Relaxed structures from a DFT study of CF2 adsorbed on bare W(110)

They can include metastable forms and reference structures, such as a clean host or a free molecule. Learned potentials proposed many of the starting structures, and made any amorphous part.

A slab (CF2W64), relaxed in r2SCAN+rVV10 with the first 32 atoms held:
67
Lattice="10.9511 0 0 -3.6504 10.3248 0 0 0 24" pbc="T T F"
W 0.913 1.291 5
W 3.65 1.291 5
W 6.388 1.291 5
W 9.126 1.291 5
W 0 3.872 5
W 2.738 3.872 5
W 5.476 3.872 5
W 8.213 3.872 5
W -0.913 6.453 5
W 1.825 6.453 5
W 4.563 6.453 5
W 7.301 6.453 5
W -1.825 9.034 5
W 0.913 9.034 5
W 3.65 9.034 5
W 6.388 9.034 5
W 0 0 7.235
W 2.738 0 7.235
W 5.476 0 7.235
W 8.213 0 7.235
W -0.913 2.581 7.235
W 1.825 2.581 7.235
W 4.563 2.581 7.235
W 7.301 2.581 7.235
W -1.825 5.162 7.235
W 0.913 5.162 7.235
W 3.65 5.162 7.235
W 6.388 5.162 7.235
W -2.738 7.744 7.235
W 0 7.744 7.235
W 2.738 7.744 7.235
W 5.476 7.744 7.235
W 0.931 1.319 9.445
W 3.66 1.287 9.477
W 6.407 1.277 9.482
W 9.137 1.289 9.485
W -0.01 3.885 9.473
W 2.734 3.873 9.473
W 5.477 3.856 9.466
W 8.187 3.891 9.496
W 4.569 6.409 9.455
W -0.928 6.465 9.483
W 1.815 6.453 9.473
W 7.29 6.459 9.483
W -1.833 9.048 9.491
W 0.914 9.034 9.483
W 3.659 9.021 9.484
W 6.386 9.036 9.469
W 2.759 0 11.646
W 7.31 2.541 11.621
W 1.818 2.579 11.617
W 4.561 2.564 11.615
W 10.03 2.6 11.635
W -1.827 5.203 11.623
W 0.904 5.171 11.635
W 3.644 5.153 11.601
W 2.728 7.738 11.637
W 5.436 7.689 11.639
W -0.025 7.752 11.638
W 1.86 10.312 11.636
W 0.047 0.077 11.659
W 8.186 7.794 11.675
W 4.612 10.293 11.698
W 6.388 5.135 11.895
C 6.379 9.044 12.91
F 6.415 5.149 13.774
F 6.382 9.024 14.268

A slab (CF2W64), relaxed in r2SCAN+rVV10 with the first 32 atoms held:
67
Lattice="10.9511 0 0 -3.6504 10.3248 0 0 0 24" pbc="T T F"
W 0.913 1.291 5
W 3.65 1.291 5
W 6.388 1.291 5
W 9.126 1.291 5
W 0 3.872 5
W 2.738 3.872 5
W 5.476 3.872 5
W 8.213 3.872 5
W -0.913 6.453 5
W 1.825 6.453 5
W 4.563 6.453 5
W 7.301 6.453 5
W -1.825 9.034 5
W 0.913 9.034 5
W 3.65 9.034 5
W 6.388 9.034 5
W 0 0 7.235
W 2.738 0 7.235
W 5.476 0 7.235
W 8.213 0 7.235
W -0.913 2.581 7.235
W 1.825 2.581 7.235
W 4.563 2.581 7.235
W 7.301 2.581 7.235
W -1.825 5.162 7.235
W 0.913 5.162 7.235
W 3.65 5.162 7.235
W 6.388 5.162 7.235
W -2.738 7.744 7.235
W 0 7.744 7.235
W 2.738 7.744 7.235
W 5.476 7.744 7.235
W 0.897 1.269 9.444
W 4.578 6.475 9.444
W 3.634 1.295 9.481
W 6.358 1.312 9.492
W 9.114 1.291 9.472
W 0.007 3.862 9.487
W 2.755 3.859 9.49
W 5.466 3.886 9.481
W 8.216 3.87 9.477
W -0.9 6.444 9.485
W 1.836 6.449 9.486
W 7.311 6.452 9.478
W -1.821 9.025 9.478
W 0.915 9.033 9.477
W 3.646 9.045 9.472
W 6.386 9.036 9.478
W 0.005 0.011 11.617
W 5.471 0 11.62
W 8.212 0 11.632
W 7.298 2.586 11.62
W 10.025 2.587 11.637
W -1.8 5.163 11.639
W 6.4 5.163 11.626
W -2.733 7.74 11.64
W 0.007 7.719 11.639
W 5.466 7.733 11.616
W 2.727 7.753 11.636
W -0.91 10.313 11.626
W 1.791 2.529 11.657
W 0.939 5.143 11.697
W 3.687 5.211 11.656
W 4.552 2.589 11.918
C 2.545 4.006 12.937
F 4.829 2.394 13.779
F 2.532 4.018 14.287

A slab (CF2W64), relaxed in r2SCAN+rVV10 with the first 32 atoms held:
67
Lattice="10.9511 0 0 -3.6504 10.3248 0 0 0 24" pbc="T T F"
W 0.913 1.291 5
W 3.65 1.291 5
W 6.388 1.291 5
W 9.126 1.291 5
W 0 3.872 5
W 2.738 3.872 5
W 5.476 3.872 5
W 8.213 3.872 5
W -0.913 6.453 5
W 1.825 6.453 5
W 4.563 6.453 5
W 7.301 6.453 5
W -1.825 9.034 5
W 0.913 9.034 5
W 3.65 9.034 5
W 6.388 9.034 5
W 0 0 7.235
W 2.738 0 7.235
W 5.476 0 7.235
W 8.213 0 7.235
W -0.913 2.581 7.235
W 1.825 2.581 7.235
W 4.563 2.581 7.235
W 7.301 2.581 7.235
W -1.825 5.162 7.235
W 0.913 5.162 7.235
W 3.65 5.162 7.235
W 6.388 5.162 7.235
W -2.738 7.744 7.235
W 0 7.744 7.235
W 2.738 7.744 7.235
W 5.476 7.744 7.235
W 2.717 3.845 9.445
W 0.911 1.293 9.473
W 3.657 1.282 9.477
W 6.389 1.29 9.483
W 9.123 1.3 9.473
W -0.016 3.876 9.473
W 5.46 3.874 9.491
W 8.198 3.882 9.483
W 1.831 6.443 9.485
W -0.939 6.472 9.495
W 4.561 6.455 9.469
W 7.292 6.461 9.483
W -1.809 9.038 9.466
W 0.932 9.021 9.482
W 3.667 9.03 9.485
W 6.432 9.043 9.455
W 0.007 0.009 11.601
W 2.753 0.007 11.614
W 8.216 0.012 11.638
W 1.825 2.589 11.617
W 4.57 2.561 11.646
W 7.285 2.602 11.638
W 10.028 2.587 11.635
W 0.892 5.165 11.635
W 9.088 5.151 11.623
W 0.041 7.748 11.62
W 5.514 7.801 11.64
W 1.849 10.296 11.636
W 3.594 5.093 11.659
W 6.332 5.172 11.674
W 2.785 7.708 11.698
W -2.712 7.753 11.894
C 4.553 6.458 12.909
F -2.719 7.723 13.773
F 4.576 6.47 14.267

A slab (CF2W64), relaxed in rev-vdW-DF2 with the first 32 atoms held:
67
Lattice="10.9873 0 0 -3.6624 10.3589 0 0 0 24.0792" pbc="T T F"
W 0.916 1.295 5.016
W 3.662 1.295 5.016
W 6.409 1.295 5.016
W 9.156 1.295 5.016
W 0 3.885 5.016
W 2.747 3.885 5.016
W 5.494 3.885 5.016
W 8.24 3.885 5.016
W -0.916 6.474 5.016
W 1.831 6.474 5.016
W 4.578 6.474 5.016
W 7.325 6.474 5.016
W -1.831 9.064 5.016
W 0.916 9.064 5.016
W 3.662 9.064 5.016
W 6.409 9.064 5.016
W 0 0 7.259
W 2.747 0 7.259
W 5.494 0 7.259
W 8.24 0 7.259
W -0.916 2.59 7.259
W 1.831 2.59 7.259
W 4.578 2.59 7.259
W 7.325 2.59 7.259
W -1.831 5.179 7.259
W 0.916 5.179 7.259
W 3.662 5.179 7.259
W 6.409 5.179 7.259
W -2.747 7.77 7.259
W 0 7.77 7.259
W 2.747 7.77 7.259
W 5.494 7.77 7.259
W 0.909 1.3 9.506
W 3.659 1.293 9.504
W 6.405 1.298 9.506
W 9.155 1.296 9.504
W 0.002 3.882 9.504
W 2.756 3.878 9.52
W 5.494 3.888 9.504
W 8.242 3.883 9.499
W -0.917 6.476 9.5
W 1.834 6.473 9.504
W 4.571 6.479 9.506
W 7.324 6.474 9.506
W -1.831 9.065 9.507
W 0.918 9.063 9.499
W 3.661 9.065 9.504
W 6.409 9.064 9.513
W 6.429 5.18 11.65
W -0.91 10.34 11.65
W 8.24 0 11.674
W 1.795 2.604 11.7
W 4.631 2.552 11.746
W 7.332 2.59 11.679
W 10.059 2.592 11.672
W 0.878 5.206 11.655
W 3.637 5.209 11.7
W 9.152 5.18 11.673
W -0.002 7.772 11.673
W 2.74 7.78 11.672
W 5.493 7.775 11.671
W 8.234 7.774 11.676
W 1.834 10.352 11.679
W 7.319 10.358 11.671
C 3.526 3.333 13.289
F 2.467 2.735 14.031
F 3.738 4.531 14.031

A slab (CF2W64), relaxed in vdW-DF2 with the first 32 atoms held:
67
Lattice="11.2424 0 0 -3.7475 10.5994 0 0 0 24.6384" pbc="T T F"
W 0.937 1.325 5.133
W 3.747 1.325 5.133
W 6.558 1.325 5.133
W 9.369 1.325 5.133
W 0 3.975 5.133
W 2.811 3.975 5.133
W 5.622 3.975 5.133
W 8.431 3.975 5.133
W -0.937 6.625 5.133
W 1.873 6.625 5.133
W 4.684 6.625 5.133
W 7.495 6.625 5.133
W -1.874 9.274 5.133
W 0.937 9.274 5.133
W 3.747 9.274 5.133
W 6.558 9.274 5.133
W 0 0 7.427
W 2.811 0 7.427
W 5.622 0 7.427
W 8.431 0 7.427
W -0.937 2.65 7.427
W 1.873 2.65 7.427
W 4.684 2.65 7.427
W 7.495 2.65 7.427
W -1.874 5.299 7.427
W 0.937 5.299 7.427
W 3.747 5.299 7.427
W 6.558 5.299 7.427
W -2.811 7.95 7.427
W 0 7.95 7.427
W 2.811 7.95 7.427
W 5.622 7.95 7.427
W 0.93 1.331 9.734
W 3.745 1.319 9.72
W 6.549 1.331 9.735
W 9.366 1.326 9.729
W 0.002 3.974 9.726
W 2.824 3.965 9.747
W 5.626 3.979 9.72
W 8.435 3.972 9.725
W -0.938 6.625 9.727
W 1.875 6.623 9.726
W 4.676 6.629 9.734
W 7.495 6.626 9.731
W -1.875 9.274 9.731
W 0.94 9.273 9.725
W 3.745 9.276 9.729
W 6.558 9.275 9.738
W 10.292 2.65 11.95
W -1.873 5.299 11.948
W 0.912 5.317 11.938
W 6.581 5.306 11.922
W 0.001 7.949 11.948
W 2.806 7.962 11.95
W 5.623 7.958 11.949
W -0.935 10.576 11.922
W 7.488 10.595 11.949
W 8.428 0.003 11.95
W 1.824 2.648 11.955
W 4.72 2.624 12.037
W 7.496 2.651 11.955
W 3.732 5.346 11.955
W 8.425 7.954 11.955
W 1.873 10.598 11.955
C 3.777 3.291 13.769
F 2.747 2.674 14.517
F 4.016 4.468 14.518

A slab (CF2W64), relaxed in rev-vdW-DF2 with the first 32 atoms held:
67
Lattice="10.9873 0 0 -3.6624 10.3589 0 0 0 24.0792" pbc="T T F"
W 0.916 1.295 5.016
W 3.662 1.295 5.016
W 6.409 1.295 5.016
W 9.156 1.295 5.016
W 0 3.885 5.016
W 2.747 3.885 5.016
W 5.494 3.885 5.016
W 8.24 3.885 5.016
W -0.916 6.474 5.016
W 1.831 6.474 5.016
W 4.578 6.474 5.016
W 7.325 6.474 5.016
W -1.831 9.064 5.016
W 0.916 9.064 5.016
W 3.662 9.064 5.016
W 6.409 9.064 5.016
W 0 0 7.259
W 2.747 0 7.259
W 5.494 0 7.259
W 8.24 0 7.259
W -0.916 2.59 7.259
W 1.831 2.59 7.259
W 4.578 2.59 7.259
W 7.325 2.59 7.259
W -1.831 5.179 7.259
W 0.916 5.179 7.259
W 3.662 5.179 7.259
W 6.409 5.179 7.259
W -2.747 7.77 7.259
W 0 7.77 7.259
W 2.747 7.77 7.259
W 5.494 7.77 7.259
W 0.902 1.295 9.508
W 3.642 1.266 9.467
W 6.395 1.296 9.513
W 9.139 1.305 9.515
W 0.002 3.885 9.509
W 2.755 3.869 9.514
W 5.493 3.883 9.499
W 8.234 3.893 9.514
W -0.901 6.475 9.5
W 1.855 6.463 9.523
W 4.593 6.471 9.537
W 7.345 6.505 9.466
W -1.829 9.064 9.504
W 0.921 9.052 9.496
W 3.663 9.057 9.519
W 6.41 9.073 9.506
W 2.757 0 11.648
W 8.228 7.758 11.648
W 8.23 0.043 11.662
W 10.98 0.004 11.671
W 4.537 2.529 11.686
W 1.818 2.59 11.672
W 7.275 2.618 11.736
W 10.048 2.589 11.675
W -1.805 5.178 11.676
W 0.934 5.161 11.665
W 6.501 5.223 11.684
W 0.022 7.754 11.667
W 2.709 7.783 11.691
W 5.536 7.772 11.7
W 1.852 10.335 11.672
W 3.718 5.094 11.751
C 5.494 3.901 12.958
F 3.952 6.984 13.212
F 5.496 3.897 14.33

A slab (CF2W64), relaxed in vdW-DF2 with the first 32 atoms held:
67
Lattice="11.2424 0 0 -3.7475 10.5994 0 0 0 24.6384" pbc="T T F"
W 0.937 1.325 5.133
W 3.747 1.325 5.133
W 6.558 1.325 5.133
W 9.369 1.325 5.133
W 0 3.975 5.133
W 2.811 3.975 5.133
W 5.622 3.975 5.133
W 8.431 3.975 5.133
W -0.937 6.625 5.133
W 1.873 6.625 5.133
W 4.684 6.625 5.133
W 7.495 6.625 5.133
W -1.874 9.274 5.133
W 0.937 9.274 5.133
W 3.747 9.274 5.133
W 6.558 9.274 5.133
W 0 0 7.427
W 2.811 0 7.427
W 5.622 0 7.427
W 8.431 0 7.427
W -0.937 2.65 7.427
W 1.873 2.65 7.427
W 4.684 2.65 7.427
W 7.495 2.65 7.427
W -1.874 5.299 7.427
W 0.937 5.299 7.427
W 3.747 5.299 7.427
W 6.558 5.299 7.427
W -2.811 7.95 7.427
W 0 7.95 7.427
W 2.811 7.95 7.427
W 5.622 7.95 7.427
W 0.923 1.325 9.731
W 3.725 1.294 9.688
W 6.538 1.328 9.729
W 9.349 1.339 9.739
W -0.001 3.974 9.735
W 2.819 3.961 9.743
W 5.626 3.975 9.715
W 8.422 3.991 9.739
W -0.926 6.627 9.728
W 1.885 6.616 9.742
W 7.51 6.663 9.69
W -1.87 9.271 9.728
W 0.951 9.252 9.73
W 6.56 9.283 9.731
W 4.696 6.63 9.759
W 3.751 9.264 9.752
W 0.001 0.014 11.943
W 8.425 0.095 11.919
W 1.848 2.64 11.95
W -1.865 5.311 11.945
W 0.957 5.284 11.944
W 0.033 7.938 11.948
W 8.412 7.952 11.925
W -0.929 10.596 11.923
W 1.886 10.596 11.94
W 4.638 2.563 11.972
W 7.455 2.681 11.999
W 10.283 2.664 11.952
W 3.747 5.2 11.964
W 6.6 5.362 11.969
W 5.664 7.932 12.001
W 2.789 7.956 12.014
C 5.616 3.97 13.227
F 4.238 7.958 13.656
F 5.604 3.968 14.633
